Relaxed crystal structures

Mg2ZnSeS2 (Cmc21), relaxed in HSE06:
{"group": "Cmc2_1", "cell": {"a": 12.028, "b": 6.985, "c": 6.543}, "sites": [["Mg", "8b", 0.171, 0.162, 0], ["Zn", "4a", 0, 0.3251, 0.484], ["Se", "4a", 0, 0.3405, 0.8618], ["S", "8b", 0.1636, 0.1689, 0.3754]]}

Mg2ZnTeS2 (Cmc21), relaxed in HSE06:
{"group": "Cmc2_1", "cell": {"a": 12.265, "b": 7.174, "c": 6.76}, "sites": [["Mg", "8b", 0.1808, 0.1526, 0], ["Zn", "4a", 0, 0.3068, 0.4585], ["Te", "4a", 0, 0.3376, 0.8493], ["S", "8b", 0.1663, 0.1648, 0.364]]}

Mg2CdSeS2 (Cmc21), relaxed in HSE06:
{"group": "Cmc2_1", "cell": {"a": 12.425, "b": 7.144, "c": 6.67}, "sites": [["Mg", "8b", 0.1741, 0.1598, 0], ["Cd", "4a", 0, 0.3203, 0.4832], ["Se", "4a", 0, 0.3206, 0.8818], ["S", "8b", 0.1733, 0.1606, 0.3686]]}

Ca2ZnSeS2 (Cmc21), relaxed in HSE06:
{"group": "Cmc2_1", "cell": {"a": 13.309, "b": 8.189, "c": 5.807}, "sites": [["Ca", "8b", 0.1655, 0.1656, 0], ["Zn", "4a", 0, 0.3251, 0.5564], ["Se", "4a", 0, 0.3769, 0.9767], ["S", "8b", 0.1522, 0.1721, 0.4957]]}

Ca2ZnTeS2 (Cmc21), relaxed in HSE06:
{"group": "Cmc2_1", "cell": {"a": 12.704, "b": 7.903, "c": 7.268}, "sites": [["Ca", "8b", 0.1762, 0.1551, 0], ["Zn", "4a", 0, 0.314, 0.4562], ["Te", "4a", 0, 0.3685, 0.8213], ["S", "8b", 0.155, 0.1676, 0.3731]]}
